Relaxed point defects in Mg2CdZn2Se5 (Imm2)

Each is one defect in a periodic cell, named by the atoms that it adds and removes. Nearby atoms may have rearranged, and its site needn't be the most stable one. Unless it was free, the lattice is the bulk crystal's, which may come from another functional.

Cd in place of one Se atom (Cd6Mg10Se24Zn10, charge -1, atomic moments summing to 0.5 μB), relaxed in r2SCAN+rVV10:
50
Lattice="-8.2327 0 -5.8914 -2.0582 10.2973 -2.9457 4.1163 0 -11.7828" pbc="T T T"
Se -6.104 8.292 -18.873
Mg -4.227 4.175 -17.824
Cd -4.599 10.059 -17.193
Zn -2.954 8.048 -16.921
Se -4.365 2.243 -16.234
Se -4.072 6.027 -16.118
Cd -2.631 9.911 -15.039
Zn -2.277 2.187 -14.869
Mg -6.175 6.159 -14.683
Mg -2.039 6.133 -14.566
Se 1.893 0.091 -13.384
Se 1.935 4.166 -13.373
Se -6.273 3.992 -13.302
Se -2.09 3.987 -13.227
Se -6.148 8.196 -13.13
Se -2.048 8.164 -13.023
Cd -3.753 0.11 -11.764
Mg -4.196 4.063 -11.81
Zn -8.18 8.281 -11.771
Cd 3.936 0.004 -11.735
Mg -0.019 4.014 -11.722
Zn -4.119 8.231 -11.722
Zn 0.023 8.278 -11.72
Se -4.112 6.186 -10.365
Se -0.119 1.867 -10.338
Se 0.028 6.198 -10.337
Se -8.275 6.281 -10.324
Se -4.185 2.147 -10.127
Zn -2.066 2.046 -8.859
Zn 1.89 1.974 -8.888
Mg -6.171 6.137 -8.894
Mg -2.048 6.167 -8.858
Zn -6.243 2.041 -8.797
Se -6.271 0.007 -7.452
Se -2.094 0.017 -7.463
Se 2.154 0.027 -7.422
Se -6.206 4.071 -7.398
Se -2.083 4.058 -7.404
Se -6.006 8.152 -7.371
Se -1.984 8.189 -7.268
Cd 0.029 0.035 -5.891
Mg -0.057 4.146 -5.864
Mg -4.138 4.252 -5.895
Zn -4.02 8.389 -5.928
Cd -4.185 0.089 -5.838
Se -4.159 6.386 -4.424
Se -0.063 2.139 -4.279
Se -4.197 2.245 -4.335
Zn -2.147 2.11 -2.952
Mg -2.091 6.362 -2.894

Cd in place of one Se atom (Cd6Mg10Se24Zn10, charge -3, atomic moments summing to 0.5 μB), relaxed in r2SCAN+rVV10:
50
Lattice="-8.2327 0 -5.8914 -2.0582 10.2973 -2.9457 4.1163 0 -11.7828" pbc="T T T"
Mg -4.255 4.176 -17.794
Cd -4.744 10.029 -17.301
Zn -3.149 8.121 -16.955
Se -4.325 2.257 -16.226
Se -4.086 5.99 -16.076
Cd -2.815 10.023 -15.052
Zn -2.111 2.091 -14.799
Mg -6.158 6.17 -14.638
Mg -2.035 6.223 -14.587
Se 1.826 0.078 -13.396
Se 1.927 4.119 -13.366
Se -6.217 4.016 -13.23
Se -2.034 4.059 -13.246
Se 1.947 8.181 -13.182
Se -6.201 8.154 -13.042
Se -2.057 8.206 -13.003
Mg -4.109 4.052 -11.792
Cd 3.858 0.03 -11.738
Cd -3.489 0.05 -11.685
Mg -0.01 4.052 -11.68
Zn -4.124 8.236 -11.726
Zn -8.222 8.258 -11.719
Zn 0.005 8.307 -11.723
Se -4.075 6.179 -10.352
Se -8.301 6.232 -10.302
Se 0.053 6.236 -10.297
Se -0.039 1.976 -10.22
Se -4.189 2.157 -10.099
Zn -2.058 2.05 -8.862
Mg -6.16 6.117 -8.925
Zn -6.234 2.034 -8.792
Zn 1.973 2.006 -8.839
Mg -2.022 6.209 -8.842
Se -2.108 0.022 -7.454
Se -6.301 0.006 -7.428
Se 2.275 0.035 -7.391
Se -6.243 4.073 -7.402
Se -2.046 4.092 -7.417
Se -6.01 8.102 -7.406
Se -1.998 8.223 -7.261
Cd 0.088 0.043 -5.974
Mg -4.135 4.246 -5.973
Mg -0.038 4.122 -5.856
Zn -4.067 8.396 -5.948
Cd -4.208 0.048 -5.807
Se -4.203 6.346 -4.516
Se -4.1 2.276 -4.417
Se -0.037 2.111 -4.291
Zn -2.125 2.067 -2.97
Mg -2.187 6.247 -2.98

Zn in place of one Se atom (Cd5Mg10Se24Zn11, charge +2), relaxed in r2SCAN+rVV10:
50
Lattice="-8.2327 0 -5.8914 -2.0582 10.2973 -2.9457 4.1163 0 -11.7828" pbc="T T T"
Zn -4.082 7.94 -17.845
Mg -4.11 4.116 -17.685
Zn -5.284 10.277 -17.153
Se -4.134 6.219 -16.199
Se -4.167 2.057 -16.092
Zn -2.049 2.269 -14.857
Mg -6.212 6.165 -14.714
Mg -2.043 6.161 -14.74
Cd -1.753 10.289 -14.439
Se -2.079 4.048 -13.272
Se -6.185 4.064 -13.265
Se 2.066 4.076 -13.276
Se -2.09 8.127 -13.105
Se -6.154 8.166 -13.132
Se 2.023 8.254 -13.132
Mg -4.14 4.149 -11.768
Mg 0.004 4.134 -11.805
Zn -8.235 8.238 -11.784
Zn -4.14 8.244 -11.718
Zn -0.053 8.18 -11.722
Cd -4.15 0.016 -11.628
Se 0.039 10.295 -10.47
Se -4.118 6.25 -10.327
Se -0.02 6.22 -10.324
Se -8.223 6.273 -10.333
Se -4.099 2.152 -10.182
Se -0.035 2.162 -10.177
Zn -6.178 2.085 -8.836
Zn -2.08 2.06 -8.784
Zn 1.996 2.112 -8.787
Mg -6.172 6.149 -8.84
Mg -2.08 6.158 -8.815
Se -6.141 0.013 -7.548
Se -2.027 0.006 -7.49
Se -6.175 4.047 -7.376
Se -2.061 4.044 -7.376
Se -6.156 8.184 -7.256
Se -2.058 8.171 -7.236
Cd -4.113 0.006 -5.892
Mg -4.113 4.129 -5.89
Mg -0.016 4.145 -5.872
Zn -4.098 8.192 -5.876
Cd -0.004 0.009 -5.814
Se -4.108 6.241 -4.429
Se -4.115 2.106 -4.292
Se 0.002 2.139 -4.289
Mg -2.039 6.172 -2.962
Zn -2.044 2.11 -2.937
Se -2.154 0.005 -1.668
Cd -0.007 0.01 -0.147

Zn in place of one Se atom (Cd5Mg10Se24Zn11, charge +4), relaxed in r2SCAN+rVV10:
50
Lattice="-8.2327 0 -5.8914 -2.0582 10.2973 -2.9457 4.1163 0 -11.7828" pbc="T T T"
Mg -4.109 4.544 -17.972
Zn -3.856 8.184 -17.724
Zn -6.169 10.031 -17.469
Se -4.134 6.317 -16.232
Mg -6.214 6.238 -14.776
Mg -2.033 6.184 -14.816
Zn -1.408 2.136 -14.475
Se -2.034 0.039 -13.446
Se -2.091 4.086 -13.363
Se 2.003 4.049 -13.258
Se -6.169 4.135 -13.33
Se -6.151 8.179 -13.153
Se -2.178 8.165 -13.212
Se 2.048 8.237 -13.142
Mg -4.12 4.155 -11.815
Mg -0.071 4.287 -11.799
Zn -0.247 8.175 -11.826
Zn -8.168 8.283 -11.799
Zn -4.157 8.272 -11.737
Cd 0.208 0.025 -11.593
Cd -4.129 0.082 -11.515
Se -4.083 6.264 -10.404
Se -0.183 2.213 -10.296
Se -8.223 6.346 -10.306
Se -0.032 6.339 -10.337
Se -4.151 2.238 -10.171
Mg -6.112 6.127 -8.92
Zn -6.193 2.118 -8.832
Zn -2.16 2.133 -8.783
Mg -2.094 6.214 -8.842
Zn 1.388 2.19 -8.549
Se -6.055 0.061 -7.559
Se 2.037 0.065 -7.578
Se -1.975 0.053 -7.55
Se -6.13 4.067 -7.384
Se -2.032 4.115 -7.404
Se -6.083 8.164 -7.364
Se -2.007 8.199 -7.224
Zn -4.099 8.255 -5.959
Cd -4.024 0.004 -5.907
Mg -4.072 4.251 -5.921
Mg 0.001 4.285 -5.907
Cd -0.19 0.038 -5.676
Se -4.096 6.341 -4.461
Se -3.959 2.174 -4.42
Se 0.075 2.241 -4.351
Cd -2.065 9.807 -3.467
Zn -1.938 2.161 -3.024
Mg -2.061 6.063 -3.028
Se -2.18 0.076 -1.742

Zn in place of one Se atom (Cd5Mg10Se24Zn11, charge -2), relaxed in r2SCAN+rVV10:
50
Lattice="-8.2327 0 -5.8914 -2.0582 10.2973 -2.9457 4.1163 0 -11.7828" pbc="T T T"
Se -6.081 8.137 -19.02
Mg -4.239 4.167 -17.77
Zn -3.763 8.177 -17.613
Se -4.333 2.184 -16.26
Se -0.306 10.287 -16.26
Se -4.086 6.143 -16.208
Zn -2.385 2.123 -14.716
Mg -6.107 6.167 -14.652
Mg -2.04 6.265 -14.693
Cd 1.854 10.232 -14.705
Cd -2.709 10.054 -14.642
Zn -2.029 0.015 -13.904
Se 1.956 4.065 -13.377
Se -2.062 4.15 -13.297
Se -6.182 4.013 -13.236
Se -6.116 8.218 -13.122
Se -1.924 8.147 -12.966
Mg -4.083 4.082 -11.784
Zn -8.154 8.241 -11.787
Cd -3.426 0.246 -11.694
Mg -0.025 4.075 -11.748
Zn -4.072 8.233 -11.742
Zn 0.184 8.262 -11.674
Se -4.042 6.203 -10.352
Se -8.307 10.256 -10.384
Se -8.239 6.23 -10.338
Se 0.075 6.208 -10.277
Se -0.026 2.054 -10.175
Se -4.178 2.209 -10.046
Mg -6.124 6.058 -8.932
Cd -1.872 10.295 -8.889
Zn -6.264 2.003 -8.761
Zn 2.015 1.993 -8.813
Zn -2.046 2.081 -8.793
Mg -2.01 6.193 -8.811
Se -2.011 0.012 -7.453
Se 2.391 0.021 -7.383
Se -6.227 4.039 -7.376
Se -2.047 4.086 -7.353
Se -5.99 8.066 -7.443
Se -2.005 8.212 -7.235
Mg -4.141 4.157 -5.897
Zn -4.108 8.328 -5.905
Cd -4.135 0.036 -5.833
Mg -0.003 4.088 -5.839
Se -4.14 6.303 -4.49
Se -0.065 2.065 -4.268
Se -4.199 2.182 -4.336
Mg -2.109 6.211 -2.972
Zn -2.188 1.984 -2.947

Zn in place of one Se atom (Cd5Mg10Se24Zn11, charge -4), relaxed in r2SCAN+rVV10:
50
Lattice="-8.2327 0 -5.8914 -2.0582 10.2973 -2.9457 4.1163 0 -11.7828" pbc="T T T"
Mg -4.195 4.052 -17.709
Zn -4.34 8.187 -17.509
Se -0.153 10.275 -16.282
Se -4.162 6.07 -16.194
Se -4.128 2.135 -16.127
Cd -5.483 10.147 -14.809
Mg -2.099 6.416 -14.737
Cd 1.938 10.261 -14.686
Zn -1.942 2.182 -14.56
Mg -6.15 6.114 -14.627
Zn -1.91 0.021 -13.894
Se 1.997 3.986 -13.322
Se -2.026 4.32 -13.281
Se -6.139 4.001 -13.177
Se 1.92 8.023 -13.241
Se -6.186 8.106 -13.048
Se -2.019 8.295 -13.042
Cd -0.54 0.185 -11.78
Mg -4.03 4.053 -11.751
Zn -4.092 8.229 -11.757
Mg -0.009 4.124 -11.737
Zn -8.231 8.217 -11.728
Zn 0.021 8.299 -11.714
Se -8.268 10.277 -10.405
Se -8.285 6.179 -10.298
Se -4.065 6.198 -10.322
Se 0.061 6.256 -10.285
Se 0.255 10.296 -10.337
Se -4.111 2.066 -10.177
Se 0.058 2.229 -10.039
Mg -6.155 6.153 -8.879
Cd -1.939 10.285 -8.938
Zn -6.135 2.018 -8.825
Zn 2.152 1.991 -8.786
Zn -2.072 2.059 -8.82
Mg -2.008 6.226 -8.827
Cd -6.211 10.282 -8.724
Se -2.087 0.002 -7.47
Se -6.226 4.054 -7.414
Se -2.026 4.111 -7.401
Se -6.189 8.083 -7.295
Se -2.044 8.211 -7.233
Mg -4.129 4.197 -5.989
Zn -4.166 8.317 -5.937
Mg 0 4.069 -5.849
Se -4.194 6.273 -4.522
Se -4.013 2.256 -4.436
Se 0.015 2.061 -4.289
Zn -2.082 1.939 -2.965
Mg -2.182 6.065 -3.001

Zn in place of one Se atom (Cd5Mg10Se24Zn11, charge -3, atomic moments summing to 0.5 μB), relaxed in r2SCAN+rVV10:
50
Lattice="-8.2327 0 -5.8914 -2.0582 10.2973 -2.9457 4.1163 0 -11.7828" pbc="T T T"
Mg -4.176 4.023 -17.691
Zn -4.349 8.167 -17.575
Se -0.232 10.28 -16.273
Se -4.162 6.082 -16.219
Se -4.086 2.097 -16.103
Mg -2.105 6.393 -14.737
Cd -5.498 10.117 -14.694
Cd 1.893 10.266 -14.701
Mg -6.147 6.112 -14.643
Zn -1.808 2.185 -14.539
Zn -2.029 0.01 -13.905
Se 2.01 3.981 -13.312
Se -2.014 4.31 -13.269
Se 1.916 8.022 -13.278
Se -6.125 3.998 -13.191
Se -2.035 8.323 -13.084
Se -6.195 8.076 -13.017
Cd -0.618 0.245 -11.765
Zn -4.078 8.233 -11.752
Zn 0.017 8.295 -11.757
Mg -4.03 4.067 -11.742
Mg 0.006 4.152 -11.724
Zn -8.26 8.229 -11.721
Se -8.286 10.281 -10.393
Se -8.285 6.187 -10.315
Se -4.067 6.212 -10.317
Se 0.052 6.285 -10.286
Se 0.289 10.275 -10.337
Se -4.097 2.074 -10.16
Se 0.075 2.224 -10.05
Mg -6.165 6.149 -8.88
Cd -1.904 10.289 -8.923
Zn -6.137 2.01 -8.83
Zn 2.179 1.986 -8.781
Zn -2.049 2.067 -8.809
Mg -2.014 6.228 -8.819
Cd -6.205 10.283 -8.742
Se -2.052 0.006 -7.459
Se -6.224 4.039 -7.425
Se -2.017 4.111 -7.399
Se -6.205 8.093 -7.301
Se -2.064 8.222 -7.228
Mg -4.131 4.201 -6
Mg 0.015 4.071 -5.858
Zn -4.188 8.318 -5.932
Se -4.203 6.274 -4.529
Se -3.986 2.248 -4.448
Se 0.021 2.06 -4.29
Zn -2.071 1.945 -2.954
Mg -2.18 6.046 -3.02

One Cd vacancy (Cd9Mg20Se50Zn20, charge -2), loosely relaxed in r2SCAN+rVV10:
99
Lattice="2.0582 -10.2973 8.8371 8.2327 0 -11.7828 6.1745 10.2973 8.8371" pbc="T T T"
Se 6.181 0.001 -7.522
Se 10.294 4.037 -7.39
Mg 8.241 -4.145 -5.882
Cd 4.144 0.001 -5.859
Cd 8.228 -0.005 -5.886
Se 8.242 -6.26 -4.45
Se 12.363 6.263 -4.455
Se 8.234 -2.124 -4.289
Se 8.228 2.119 -4.286
Mg 10.29 -6.296 -2.889
Zn 6.166 -2.051 -2.925
Zn 10.287 -2.075 -2.919
Zn 6.155 2.038 -2.928
Zn 10.286 2.054 -2.926
Mg 10.321 6.196 -2.94
Se 6.12 -0.003 -1.584
Se 10.288 -0.005 -1.598
Se 10.294 -8.366 -1.475
Se 6.179 -4.056 -1.494
Se 10.297 -4.082 -1.507
Se 1.791 0.005 -1.49
Se 6.174 4.048 -1.492
Se 10.302 4.056 -1.495
Se 14.411 8.371 -1.477
Zn 8.359 -8.241 -0.067
Zn 12.48 8.24 -0.064
Mg 4.103 -4.103 0.005
Mg 8.243 -4.147 0.006
Mg 12.346 -4.135 0.017
Cd 3.92 0.002 -0.047
Cd 8.2 -0.004 0.028
Mg 8.239 4.129 0.006
Mg 12.371 4.135 0.019
Cd 12.361 0.002 0.054
Se 4.118 -6.244 1.436
Se 8.243 6.258 1.439
Se 8.237 -6.259 1.452
Se 12.358 6.259 1.45
Se 4.096 -2.103 1.588
Se 8.235 -2.133 1.598
Se 12.368 -2.126 1.605
Se 4.097 2.106 1.594
Se 8.236 2.124 1.601
Se 12.366 2.128 1.609
Mg 6.176 -6.188 2.949
Mg 10.297 -6.174 2.945
Zn 1.939 -2.058 2.876
Zn 6.144 -2.059 2.93
Zn 6.147 2.047 2.939
Zn 1.937 2.053 2.878
Mg 6.18 6.181 2.949
Zn 10.305 -2.046 2.952
Zn 14.428 -1.939 3.027
Zn 14.427 1.945 3.028
Zn 10.307 2.05 2.964
Mg 10.306 6.19 2.956
Se 2.048 -0.001 4.263
Se 6.193 -0.006 4.282
Se 10.357 -0.001 4.294
Se 6.174 -4.05 4.39
Se 10.3 -4.05 4.397
Se 2.057 -4.035 4.386
Se 14.678 0.002 4.39
Se 6.179 4.043 4.385
Se 10.296 4.055 4.394
Se 6.156 -8.177 4.558
Se 10.28 8.182 4.563
Cd 12.551 0.002 5.836
Mg 4.101 -4.147 5.898
Mg 8.234 -4.131 5.892
Cd 4.095 0 5.905
Cd 8.274 0.006 5.908
Mg 4.115 4.145 5.9
Mg 12.373 4.105 5.899
Mg 8.235 4.155 5.905
Zn 4.098 -8.356 5.975
Zn 8.224 8.365 5.979
Se 4.109 -6.26 7.331
Se 8.23 6.269 7.333
Se 4.117 -2.128 7.49
Se 8.243 -2.125 7.485
Se 12.384 -2.103 7.476
Se 4.121 2.127 7.492
Se 8.242 2.132 7.485
Se 12.378 2.104 7.476
Mg 6.149 -6.197 8.844
Zn 6.179 -2.054 8.848
Zn 10.338 -2.04 8.819
Zn 10.335 2.058 8.824
Zn 6.185 2.075 8.86
Mg 6.178 6.298 8.895
Se 6.184 0.004 10.175
Se 10.295 0.005 10.169
Se 6.174 -4.057 10.28
Se 6.177 4.084 10.266
Cd 8.251 0.004 11.844
Mg 8.23 4.135 11.788
Se 8.239 -2.134 13.375
Se 8.234 2.142 13.372
